Relaxed structures from a DFT study of F at the asymmetric 70° grain boundary (10 -6 -4 1)/(8 -6 -2 -9) in hcp Ru

They can include metastable forms and reference structures, such as a clean host or a free molecule. Learned potentials proposed many of the starting structures, and made any amorphous part.

A form of the boundary (F8Ru236), relaxed in r2SCAN:
244
Lattice="9.7382 0 0.0047 4.1066 10.3436 -0.0062 4.5212 -1.1498 33.0682" pbc="T T T"
Ru 10.296 10.173 0.056
Ru 6.544 8.143 0.264
Ru 3.919 8.483 0.254
Ru 2.807 6.107 0.546
Ru 9.918 6.454 0.529
Ru 8.795 4.076 0.838
Ru 6.181 4.408 0.781
Ru 5.048 2.035 1.085
Ru 2.421 2.381 1.074
Ru 8.434 0.347 1.321
Ru 1.304 0.006 1.374
Ru 11.411 8.32 1.645
Ru 8.779 8.669 1.603
Ru 5.062 6.624 1.831
Ru 7.675 6.296 1.877
Ru 3.958 4.241 2.148
Ru 11.047 4.578 2.128
Ru 7.291 2.557 2.401
Ru 9.897 2.214 2.472
Ru 6.182 0.193 2.692
Ru 3.559 0.529 2.669
Ru 13.657 8.838 2.945
Ru 6.513 8.506 2.969
Ru 12.551 6.443 3.169
Ru 9.925 6.775 3.207
Ru 8.811 4.42 3.512
Ru 6.192 4.77 3.466
Ru 2.446 2.722 3.705
Ru 5.076 2.38 3.755
Ru 1.26 0.39 4.03
Ru 8.37 0.73 4.102
Ru 8.767 9.035 4.227
Ru 11.423 8.691 4.266
Ru 7.649 6.699 4.542
Ru 5.034 6.934 4.509
Ru 3.976 4.576 4.795
Ru 11.061 4.96 4.773
Ru 9.903 2.573 5.089
Ru 7.366 2.931 5.138
Ru 3.622 0.836 5.242
Ru 6.395 8.819 5.566
Ru 12.538 6.819 5.735
Ru 13.562 9.206 5.689
Ru 6.101 0.06 5.89
Ru 8.858 5 6.099
Ru 10.012 7.637 6.141
Ru 6.187 5.026 6.242
Ru 5.204 2.533 6.399
F 11.194 2.522 6.627
Ru 8.321 1.097 6.694
Ru 7.582 7.175 6.985
Ru 3.712 4.692 7.218
F 3.429 1.422 7.275
Ru 4.873 7.089 7.253
F 5.945 9.909 7.289
Ru 10.906 4.316 7.61
Ru 11.662 9.188 7.675
Ru 7.933 3.434 7.824
Ru 11.973 6.653 8.04
F 9.881 1.199 8.125
Ru 9.112 8.882 8.255
Ru 9.404 6.234 8.414
Ru 6.152 0.975 8.525
Ru 5.556 3.633 8.671
Ru 6.372 8.541 8.878
Ru 6.708 5.915 8.954
Ru 3.475 0.539 9.211
Ru 3.011 3.217 9.221
Ru 13.497 8.199 9.432
Ru 4.143 5.59 9.547
Ru 10.083 2.829 9.617
Ru 10.524 0.193 9.828
Ru 11.222 5.138 10.028
Ru 10.828 7.831 9.969
Ru 7.889 -0.171 10.236
Ru 7.521 2.461 10.238
Ru 8.242 7.458 10.43
Ru 8.61 4.799 10.493
Ru 4.903 2.095 10.723
Ru 9.376 9.862 10.746
Ru 5.653 7.097 11.014
Ru 6.027 4.46 11.119
Ru 12.013 1.73 11.303
Ru 6.76 9.49 11.299
Ru 3.382 4.079 11.612
Ru 12.745 6.734 11.56
Ru 9.355 1.352 11.828
Ru 13.884 9.1 11.864
Ru 10.49 3.7 12.125
Ru 10.125 6.341 12.096
Ru 6.752 0.997 12.357
Ru 11.255 8.729 12.378
Ru 7.519 5.983 12.625
Ru 7.886 3.35 12.68
Ru 4.139 0.619 12.888
Ru 8.637 8.355 12.923
Ru 5.255 2.989 13.212
Ru 4.878 5.604 13.176
Ru 11.264 0.256 13.438
Ru 6.008 7.973 13.476
Ru 11.99 5.235 13.698
Ru 12.375 2.624 13.751
Ru 8.64 -0.117 13.97
Ru 13.119 7.608 14.018
Ru 9.378 4.865 14.228
Ru 9.756 2.247 14.285
Ru 6.019 -0.487 14.495
Ru 10.499 7.253 14.546
Ru 7.134 1.882 14.81
Ru 6.756 4.508 14.772
Ru 7.506 9.493 15.031
Ru 7.88 6.881 15.075
Ru 4.135 4.131 15.304
Ru 4.515 1.521 15.354
Ru 5.255 6.511 15.612
Ru 14.618 9.124 15.573
Ru 11.251 3.767 15.845
Ru 11.63 1.148 15.891
Ru 12.37 6.139 16.149
Ru 11.995 8.755 16.108
Ru 9.007 0.781 16.426
Ru 8.63 3.397 16.381
Ru 9.375 8.386 16.639
Ru 9.752 5.771 16.684
Ru 6.012 3.029 16.916
Ru 6.386 0.413 16.958
Ru 7.131 5.401 17.22
Ru 6.752 8.019 17.175
Ru 3.763 0.044 17.492
Ru 13.127 2.657 17.453
Ru 13.867 7.647 17.711
Ru 14.246 5.037 17.762
Ru 10.876 -0.325 18.035
Ru 10.502 2.287 17.99
Ru 11.626 4.66 18.293
Ru 11.248 7.286 18.255
Ru 7.883 1.915 18.519
Ru 12.363 9.654 18.571
Ru 9.004 4.302 18.837
Ru 8.626 6.921 18.78
Ru 5.262 1.56 19.047
Ru 9.742 9.285 19.095
Ru 6.007 6.544 19.315
Ru 6.391 3.933 19.367
Ru 12.374 1.195 19.589
Ru 7.117 8.912 19.627
Ru 13.504 3.564 19.889
Ru 13.127 6.179 19.853
Ru 9.745 0.812 20.142
Ru 14.243 8.549 20.177
Ru 10.863 3.185 20.44
Ru 10.496 5.818 20.385
Ru 7.127 0.439 20.687
Ru 11.63 8.171 20.709
Ru 7.892 5.468 20.94
Ru 8.257 2.827 20.969
Ru 4.497 0.068 21.201
Ru 9.027 7.816 21.237
Ru 5.261 5.089 21.448
Ru 5.637 2.434 21.505
Ru 11.622 -0.323 21.766
Ru 6.369 7.437 21.762
Ru 12.355 4.708 21.946
Ru 12.729 2.071 22.051
Ru 9.006 -0.695 22.32
Ru 13.479 7.073 22.342
Ru 10.14 1.71 22.635
Ru 9.771 4.368 22.572
Ru 10.861 6.706 22.827
Ru 10.493 9.338 22.829
Ru 7.16 4.03 23.037
Ru 7.554 1.336 23.096
Ru 7.858 8.975 23.237
Ru 8.299 6.338 23.448
Ru 14.239 3.578 23.518
Ru 4.884 0.968 23.633
Ru 15.371 5.95 23.844
Ru 14.907 8.628 23.855
Ru 11.674 3.253 24.112
Ru 12.01 0.627 24.187
Ru 12.826 5.535 24.394
Ru 12.23 8.192 24.54
Ru 8.977 2.934 24.651
Ru 9.27 0.286 24.81
F 8.501 7.969 24.941
Ru 6.409 2.515 25.025
Ru 10.449 5.734 25.241
Ru 6.72 -0.02 25.39
Ru 7.475 4.851 25.455
F 12.437 -0.741 25.776
Ru 13.508 2.079 25.812
Ru 14.67 4.476 25.847
F 14.953 7.746 25.79
Ru 10.8 1.993 26.08
F 7.188 6.646 26.438
Ru 10.061 8.071 26.371
Ru 13.177 6.635 26.667
Ru 12.195 4.141 26.823
Ru 8.37 1.531 26.924
Ru 9.523 4.168 26.967
Ru 12.281 9.108 27.175
Ru 5.844 2.349 27.33
Ru 4.82 -0.039 27.376
Ru 11.987 0.349 27.499
Ru 14.76 8.332 27.823
Ru 11.016 6.236 27.927
Ru 8.479 6.595 27.976
Ru 7.32 4.207 28.292
Ru 14.406 4.592 28.27
Ru 10.733 2.469 28.523
Ru 13.348 2.234 28.556
Ru 9.615 0.133 28.838
Ru 6.959 0.477 28.799
Ru 10.012 8.438 28.963
Ru 17.122 8.777 29.035
Ru 13.306 6.787 29.31
Ru 15.936 6.446 29.36
Ru 12.19 4.397 29.599
Ru 9.571 4.748 29.553
Ru 8.456 2.393 29.858
Ru 5.831 2.724 29.896
Ru 4.725 0.33 30.12
Ru 11.869 0.661 30.096
Ru 14.823 8.638 30.396
Ru 12.2 8.975 30.373
Ru 8.485 6.954 30.593
Ru 11.091 6.61 30.664
Ru 7.335 4.59 30.937
Ru 14.424 4.927 30.918
Ru 13.32 2.544 31.235
Ru 10.706 2.872 31.188
Ru 6.971 0.848 31.42
Ru 9.602 0.499 31.462
Ru 9.948 8.82 31.744
Ru 17.078 9.162 31.691
Ru 15.961 6.787 31.991
Ru 13.334 7.132 31.98
Ru 9.586 5.092 32.227
Ru 12.2 4.76 32.284
Ru 8.464 2.714 32.536
Ru 15.574 3.06 32.519
Ru 14.463 0.685 32.811
Ru 11.838 1.024 32.801
Ru 8.086 -1.005 33.009

A form of the boundary (F8Ru238), relaxed in r2SCAN:
246
Lattice="9.7382 0 0.0029 4.1066 10.3436 0.0055 4.7374 -0.7272 33.2759" pbc="T T T"
Ru 10.289 10.175 0.038
Ru 3.926 8.485 0.247
Ru 6.544 8.151 0.286
Ru 2.802 6.112 0.549
Ru 9.919 6.45 0.509
Ru 8.793 4.065 0.814
Ru 6.177 4.411 0.778
Ru 2.424 2.371 1.043
Ru 5.05 2.034 1.094
Ru 8.425 0.358 1.343
Ru 1.311 0.004 1.367
Ru 11.421 8.329 1.648
Ru 8.79 8.659 1.595
Ru 5.054 6.63 1.838
Ru 7.668 6.287 1.88
Ru 3.937 4.242 2.147
Ru 11.045 4.587 2.116
Ru 7.291 2.556 2.421
Ru 9.919 2.221 2.458
Ru 6.172 0.186 2.712
Ru 3.552 0.532 2.663
Ru 6.535 8.498 2.972
Ru 13.66 8.842 2.96
Ru 12.552 6.456 3.205
Ru 9.931 6.798 3.182
Ru 8.811 4.422 3.495
Ru 6.187 4.749 3.486
Ru 2.406 2.719 3.724
Ru 5.049 2.393 3.771
Ru 8.403 0.688 4
Ru 1.265 0.38 4.052
Ru 11.414 8.693 4.332
Ru 8.831 8.99 4.271
Ru 7.684 6.623 4.519
Ru 5.051 6.981 4.561
Ru 3.923 4.615 4.774
Ru 11.076 4.936 4.812
Ru 9.925 2.568 5.112
Ru 7.263 2.887 5.053
Ru 3.605 0.826 5.264
Ru 6.149 0.476 5.496
Ru 6.494 8.859 5.581
Ru 13.73 9.239 5.646
Ru 12.554 6.858 5.803
Ru 9.887 7.177 5.834
Ru 8.831 4.883 6.052
Ru 6.158 5.108 6.163
Ru 2.495 2.983 6.326
Ru 5.071 2.676 6.496
F 8.341 2.463 6.827
Ru 1.73 0.557 6.903
Ru 7.606 7.11 7.032
Ru 8.381 9.606 7.151
Ru 3.851 4.9 7.308
Ru 4.974 7.307 7.284
F 12.707 9.914 7.294
Ru 10.852 8.946 7.357
Ru 10.92 4.621 7.687
Ru 5.729 1.032 8.216
F 10.067 1.517 8.228
Ru 12.124 6.876 8.186
Ru 8.275 4.207 8.306
Ru 9.575 6.725 8.483
Ru 5.726 3.807 8.722
F 7.702 1.217 8.79
Ru 6.493 8.747 8.904
Ru 6.785 6.142 9.103
Ru 3.486 0.745 9.214
Ru 3.057 3.409 9.169
Ru 13.676 8.379 9.533
Ru 4.275 5.746 9.637
Ru 10.201 3.111 9.741
Ru 10.631 0.406 9.894
Ru 11.315 5.391 10.121
Ru 10.959 8.078 10.093
Ru 7.61 2.719 10.356
Ru 8.025 0.024 10.481
Ru 8.742 5.043 10.639
Ru 8.337 7.683 10.589
Ru 4.994 2.286 10.745
Ru 9.473 10.08 10.87
Ru 5.713 7.325 11.137
Ru 6.112 4.654 11.217
Ru 12.126 1.943 11.386
Ru 6.85 9.706 11.371
Ru 12.841 6.972 11.636
Ru 3.493 4.299 11.698
Ru 9.494 1.601 11.956
Ru 13.977 9.352 11.957
Ru 10.609 3.932 12.232
Ru 10.232 6.591 12.209
Ru 6.844 1.22 12.479
Ru 11.346 8.966 12.513
Ru 7.624 6.222 12.715
Ru 7.987 3.574 12.785
Ru 4.235 0.851 12.978
Ru 8.742 8.594 13.038
Ru 5.356 3.211 13.299
Ru 4.988 5.839 13.273
Ru 11.369 0.488 13.532
Ru 6.115 8.213 13.588
Ru 12.485 2.844 13.844
Ru 12.106 5.466 13.804
Ru 8.745 0.121 14.074
Ru 13.228 7.841 14.121
Ru 9.485 5.101 14.339
Ru 9.866 2.489 14.389
Ru 6.119 -0.253 14.61
Ru 10.603 7.469 14.663
Ru 7.237 2.112 14.922
Ru 6.859 4.732 14.873
Ru 7.61 9.72 15.14
Ru 7.982 7.11 15.178
Ru 4.241 4.365 15.406
Ru 4.617 1.749 15.452
Ru 5.359 6.746 15.715
Ru 14.723 9.354 15.676
Ru 11.359 4.001 15.945
Ru 11.736 1.379 15.993
Ru 12.101 8.984 16.212
Ru 12.481 6.369 16.255
Ru 9.115 1.018 16.53
Ru 8.737 3.63 16.482
Ru 9.477 8.613 16.745
Ru 9.855 6 16.793
Ru 6.111 3.261 17.02
Ru 6.491 0.646 17.062
Ru 7.233 5.629 17.33
Ru 6.856 8.251 17.281
Ru 3.869 0.276 17.599
Ru 13.232 2.884 17.56
Ru 13.975 7.881 17.823
Ru 14.351 5.265 17.869
Ru 10.982 -0.09 18.135
Ru 10.61 2.52 18.097
Ru 11.732 4.898 18.402
Ru 11.354 7.518 18.353
Ru 7.989 2.162 18.612
Ru 12.473 9.883 18.665
Ru 9.107 4.529 18.936
Ru 8.726 7.142 18.886
Ru 5.364 1.79 19.153
Ru 9.847 9.509 19.2
Ru 6.107 6.786 19.431
Ru 6.486 4.164 19.471
Ru 12.477 1.418 19.686
Ru 7.223 9.142 19.743
Ru 13.604 3.792 20.002
Ru 13.236 6.42 19.976
Ru 9.85 1.036 20.237
Ru 14.356 8.779 20.296
Ru 10.605 6.056 20.49
Ru 10.968 3.409 20.559
Ru 7.246 0.664 20.761
Ru 11.748 8.41 20.796
Ru 7.983 5.699 21.043
Ru 8.36 3.039 21.066
Ru 4.615 0.278 21.317
Ru 9.098 8.029 21.319
Ru 5.751 2.659 21.638
Ru 15.099 5.331 21.577
Ru 11.742 -0.075 21.904
Ru 6.466 7.687 21.889
Ru 12.879 2.306 22.138
Ru 12.479 4.977 22.058
Ru 9.119 -0.45 22.405
Ru 13.598 7.344 22.53
Ru 9.85 4.588 22.636
Ru 10.255 1.948 22.686
Ru 10.567 9.607 22.794
Ru 10.982 6.911 22.919
Ru 7.633 1.553 23.182
Ru 7.277 4.239 23.154
Ru 7.96 9.224 23.38
Ru 8.391 6.52 23.534
Ru 14.317 3.884 23.638
Ru 4.916 1.251 23.742
Ru 15.535 6.221 24.105
Ru 15.105 8.885 24.061
Ru 11.807 3.488 24.172
Ru 12.099 0.883 24.371
F 10.89 8.414 24.485
Ru 12.866 5.823 24.552
Ru 9.017 2.905 24.792
Ru 10.316 5.424 24.969
F 8.525 8.113 25.046
Ru 6.468 2.754 25.089
Ru 12.863 8.598 25.059
Ru 7.672 5.01 25.588
Ru 7.74 0.684 25.917
F 5.885 -0.283 25.981
Ru 13.618 2.324 25.991
Ru 14.741 4.731 25.967
Ru 10.211 0.025 26.124
Ru 10.986 2.521 26.243
F 10.251 7.167 26.448
Ru 16.862 9.073 26.372
Ru 13.521 6.954 26.778
Ru 16.097 6.647 26.949
Ru 12.434 4.523 27.111
Ru 9.761 4.747 27.223
Ru 8.705 2.454 27.44
Ru 6.038 2.773 27.472
Ru 4.862 0.392 27.629
Ru 12.098 0.771 27.693
Ru 12.443 9.154 27.778
Ru 14.987 8.804 28.011
Ru 11.329 6.744 28.222
Ru 8.667 7.062 28.162
Ru 7.516 4.694 28.463
Ru 14.669 5.015 28.501
Ru 13.541 2.649 28.713
Ru 10.907 3.008 28.756
Ru 7.178 0.938 28.943
Ru 9.761 0.641 29.004
Ru 17.327 9.25 29.223
Ru 10.188 8.943 29.275
Ru 13.543 7.237 29.504
Ru 16.186 6.911 29.551
Ru 12.405 4.881 29.788
Ru 9.781 5.208 29.78
Ru 8.661 2.833 30.093
Ru 6.04 3.174 30.07
Ru 4.932 0.788 30.314
Ru 12.056 1.133 30.303
Ru 15.04 9.099 30.612
Ru 12.42 9.444 30.563
Ru 8.673 7.41 30.816
Ru 11.301 7.074 30.854
Ru 14.655 5.389 31.128
Ru 7.547 5.043 31.158
Ru 13.538 3.001 31.437
Ru 10.924 3.344 31.395
Ru 7.171 1.301 31.627
Ru 9.802 0.971 31.68
Ru 10.167 9.273 31.931
Ru 17.281 9.627 31.908
Ru 16.168 7.26 32.231
Ru 13.542 7.596 32.181
Ru 12.415 5.219 32.497
Ru 9.798 5.565 32.461
Ru 15.79 3.519 32.725
Ru 8.673 3.181 32.765
Ru 14.666 1.145 33.028
Ru 12.048 1.479 32.988
Ru 8.303 -0.545 33.237

The guest in the perfect crystal (FRu144), relaxed in r2SCAN:
145
Lattice="13.1043 0 0 -6.1207 12.337 0 0.8628 6.8929 12.0208" pbc="T T T"
Ru 0.623 2.257 0.122
Ru -2.378 8.351 0.092
Ru 0.497 6.006 0.223
Ru -2.556 12.182 0.221
Ru 4.813 4.315 0.444
Ru 1.744 10.479 0.444
F 7.554 11.12 0.48
Ru 7.736 1.924 0.558
Ru 4.657 8.069 0.561
Ru 9.001 6.379 0.781
Ru 5.835 12.654 0.822
Ru -1.18 4.002 0.892
Ru -3.993 9.988 0.972
Ru 3.143 2.298 1.119
Ru 0.096 8.455 1.118
Ru 2.994 6.054 1.229
Ru -0.054 12.24 1.233
Ru 7.325 4.375 1.451
Ru 4.242 10.543 1.465
Ru 10.234 1.996 1.563
Ru 7.194 8.14 1.56
Ru -1.582 6.436 1.792
Ru 1.333 4.064 1.896
Ru -1.699 10.216 1.913
Ru -4.61 12.719 1.88
Ru 5.654 2.357 2.116
Ru 2.591 8.511 2.121
Ru 5.514 6.13 2.225
Ru 2.447 12.304 2.231
Ru 9.837 4.433 2.453
Ru 12.761 2.062 2.57
Ru 9.725 8.192 2.585
Ru 6.721 10.585 2.585
Ru 0.917 6.507 2.788
Ru -2.142 12.686 2.79
Ru 3.849 4.119 2.894
Ru 0.805 10.284 2.903
Ru 8.16 2.418 3.118
Ru 5.106 8.582 3.126
Ru 8.036 6.192 3.235
Ru 4.948 12.365 3.244
Ru -0.754 4.489 3.454
Ru -3.81 10.666 3.483
Ru 2.181 2.115 3.577
Ru -0.879 8.264 3.575
Ru 3.426 6.566 3.787
Ru 0.371 12.74 3.793
Ru 6.356 4.176 3.896
Ru 3.288 10.345 3.904
Ru 10.673 2.481 4.127
Ru 7.613 8.643 4.127
Ru 10.549 6.24 4.251
Ru 7.485 12.425 4.255
Ru 1.756 4.548 4.454
Ru -1.296 10.725 4.462
Ru 1.622 8.33 4.566
Ru -1.434 14.502 4.565
Ru 5.942 6.624 4.786
Ru 2.876 12.8 4.788
Ru 8.865 4.238 4.9
Ru 5.8 10.4 4.917
Ru 10.13 8.697 5.133
Ru 7.067 14.877 5.127
Ru -0.056 6.315 5.238
Ru -3.108 12.484 5.241
Ru 4.268 4.613 5.452
Ru 1.205 10.788 5.456
Ru 4.134 8.387 5.565
Ru 1.069 14.564 5.568
Ru 8.453 6.685 5.795
Ru 5.387 12.862 5.795
Ru 11.376 4.302 5.904
Ru 8.324 10.466 5.911
Ru -0.466 8.77 6.126
Ru -3.527 14.936 6.127
Ru 2.454 6.376 6.219
Ru -0.601 12.547 6.236
Ru 6.778 4.669 6.453
Ru 3.72 10.844 6.455
Ru 6.647 8.447 6.568
Ru 3.577 14.621 6.568
Ru 10.964 6.75 6.799
Ru 7.904 12.918 6.792
Ru 0.781 4.363 6.911
Ru -2.276 10.529 6.902
Ru 2.044 8.838 7.109
Ru -1.022 14.997 7.125
Ru 4.982 6.437 7.225
Ru 1.905 12.61 7.237
Ru 9.282 4.735 7.461
Ru 6.232 10.904 7.455
Ru 9.153 8.509 7.572
Ru 6.084 14.682 7.559
Ru 0.367 6.81 7.785
Ru -2.695 12.982 7.798
Ru 0.231 10.606 7.888
Ru -2.825 16.76 7.9
Ru 4.565 8.896 8.114
Ru 1.487 15.052 8.116
Ru 7.483 6.494 8.235
Ru 4.418 12.664 8.234
Ru 8.746 10.96 8.462
Ru 5.674 17.132 8.457
Ru 11.667 8.58 8.572
Ru 8.6 14.742 8.575
Ru 2.91 6.881 8.723
Ru -0.182 13.042 8.793
Ru 2.749 10.658 8.893
Ru -0.322 16.819 8.909
Ru 7.067 8.95 9.126
Ru 3.986 15.11 9.119
Ru 9.984 6.552 9.242
Ru 6.929 12.713 9.24
Ru -4.921 17.194 9.45
Ru -1.86 11.025 9.456
Ru 1.072 8.66 9.553
Ru -1.992 14.8 9.575
Ru 5.398 6.932 9.789
Ru 2.326 13.097 9.793
Ru 5.269 10.722 9.894
Ru 2.175 16.874 9.893
Ru 9.571 9.007 10.127
Ru 6.489 15.124 10.079
Ru 12.498 6.617 10.232
Ru 9.438 12.792 10.246
Ru 0.65 11.09 10.457
Ru -2.392 17.253 10.457
Ru 3.592 8.721 10.559
Ru 0.534 14.859 10.569
Ru 7.891 6.993 10.8
Ru 4.83 13.148 10.795
Ru 7.768 10.765 10.91
Ru 4.675 16.924 10.901
Ru 1.997 6.862 11.009
Ru 12.077 9.072 11.134
Ru 9.025 15.222 11.134
Ru -1.152 12.83 11.243
Ru 3.17 11.148 11.46
Ru 0.111 17.31 11.462
Ru 6.091 8.762 11.573
Ru 3.023 14.912 11.573
Ru 10.406 7.059 11.803
Ru 7.354 13.21 11.797
Ru 6.993 16.812 11.803
Ru 10.273 10.829 11.909

The guest in the perfect crystal (FRu144), relaxed in r2SCAN:
145
Lattice="13.1043 0 0 -6.1207 12.337 0 0.8628 6.8929 12.0208" pbc="T T T"
Ru 0.629 2.251 0.12
Ru -2.406 8.419 0.127
Ru 0.495 6.016 0.229
Ru -2.565 12.188 0.228
Ru 4.811 4.316 0.448
Ru 1.736 10.486 0.456
Ru 7.739 1.928 0.561
Ru 4.648 8.081 0.618
Ru 8.997 6.365 0.807
Ru 5.938 12.561 0.779
Ru -1.181 4 0.902
Ru -4.214 10.2 0.937
Ru 3.145 2.303 1.109
Ru 0.091 8.465 1.131
Ru 2.996 6.067 1.239
Ru -0.051 12.248 1.223
Ru 7.329 4.375 1.455
Ru 4.261 10.539 1.452
Ru 10.25 1.986 1.569
Ru 7.177 8.139 1.622
Ru -1.586 6.444 1.794
Ru -4.652 12.619 1.784
Ru 1.329 4.061 1.897
Ru -1.715 10.228 1.899
Ru 5.654 2.358 2.112
Ru 2.582 8.528 2.132
Ru 5.515 6.138 2.239
Ru 2.455 12.306 2.233
Ru 6.777 10.595 2.45
Ru 9.843 4.423 2.469
Ru 12.758 2.043 2.562
Ru 9.71 8.21 2.581
Ru 0.914 6.512 2.787
Ru -2.138 12.682 2.781
Ru 3.844 4.118 2.894
Ru 0.786 10.291 2.903
Ru 8.163 2.42 3.118
Ru 5.095 8.588 3.137
Ru 8.033 6.185 3.245
Ru 4.966 12.362 3.228
Ru 2.167 2.102 3.537
Ru -0.757 4.492 3.462
Ru -3.813 10.661 3.464
Ru -0.887 8.268 3.565
Ru 3.428 6.573 3.796
Ru 0.374 12.736 3.776
Ru 6.358 4.178 3.9
Ru 3.294 10.352 3.906
Ru 10.674 2.479 4.129
Ru 7.615 8.638 4.135
Ru 10.543 6.248 4.238
Ru 7.47 12.418 4.209
Ru 1.755 4.555 4.448
Ru -1.302 10.719 4.454
Ru -1.417 14.497 4.546
Ru 1.622 8.333 4.567
Ru 5.943 6.634 4.795
Ru 2.873 12.8 4.789
Ru 8.867 4.236 4.908
Ru 5.802 10.411 4.903
Ru 10.132 8.694 5.119
Ru 7.065 14.869 5.112
Ru -0.051 6.317 5.236
Ru -3.107 12.472 5.213
Ru 4.271 4.615 5.449
Ru 1.212 10.782 5.458
Ru 4.133 8.397 5.575
Ru 1.076 14.558 5.561
Ru 8.447 6.687 5.794
Ru 5.387 12.86 5.785
Ru 11.381 4.295 5.913
Ru 8.321 10.443 5.899
Ru -3.482 14.954 6.009
Ru -0.466 8.776 6.114
Ru 2.457 6.375 6.236
Ru -0.579 12.54 6.218
Ru 6.777 4.671 6.462
Ru 3.712 10.847 6.462
Ru 6.641 8.446 6.572
Ru 3.582 14.614 6.571
Ru 7.858 12.833 6.714
Ru 10.964 6.75 6.794
Ru 0.801 4.353 6.889
Ru -2.275 10.504 6.896
Ru 2.044 8.838 7.124
Ru -1.012 14.992 7.114
Ru 4.965 6.437 7.237
Ru 1.909 12.605 7.236
Ru 9.281 4.733 7.467
Ru 6.229 10.895 7.461
Ru 9.152 8.506 7.568
Ru 6.098 14.659 7.56
Ru 0.344 6.832 7.781
Ru -2.604 12.896 7.764
Ru 0.236 10.589 7.903
Ru -2.831 16.75 7.879
Ru 4.558 8.901 8.129
Ru 1.471 15.054 8.124
Ru 7.472 6.499 8.242
Ru 4.424 12.667 8.237
Ru 8.747 14.512 8.233
Ru 8.741 10.953 8.456
Ru 5.689 17.127 8.479
Ru 11.658 8.582 8.57
Ru 2.902 6.894 8.8
Ru -0.173 13.036 8.791
Ru 2.744 10.651 8.911
Ru -0.331 16.819 8.911
Ru 7.061 8.95 9.13
Ru 3.972 15.131 9.12
Ru 9.983 6.563 9.248
Ru 6.932 12.721 9.218
Ru -4.914 17.489 9.439
Ru -1.854 11.017 9.463
Ru 1.065 8.654 9.58
Ru -1.987 14.78 9.562
F 8.11 15.534 9.746
Ru 5.386 6.939 9.794
Ru 2.326 13.096 9.797
Ru 5.255 10.717 9.911
Ru 2.175 16.884 9.91
Ru 9.57 9.014 10.135
Ru 9.457 12.78 10.227
Ru 6.23 15.133 10.223
Ru 12.461 6.666 10.257
Ru 0.652 11.092 10.471
Ru -2.428 17.247 10.468
Ru 3.59 8.709 10.577
Ru 0.517 14.859 10.58
Ru 7.898 6.999 10.801
Ru 4.827 13.14 10.822
Ru 7.768 10.781 10.909
Ru 4.652 16.976 10.93
Ru 12.079 9.079 11.145
Ru -1.153 12.847 11.244
Ru 1.923 6.729 11.276
Ru 9.168 15.201 11.389
Ru 3.152 11.136 11.473
Ru 0.103 17.314 11.472
Ru 6.096 8.758 11.575
Ru 3.014 14.927 11.591
Ru 10.401 7.066 11.811
Ru 7.354 13.24 11.797
Ru 10.279 10.835 11.917
Ru 7.21 17.006 11.923
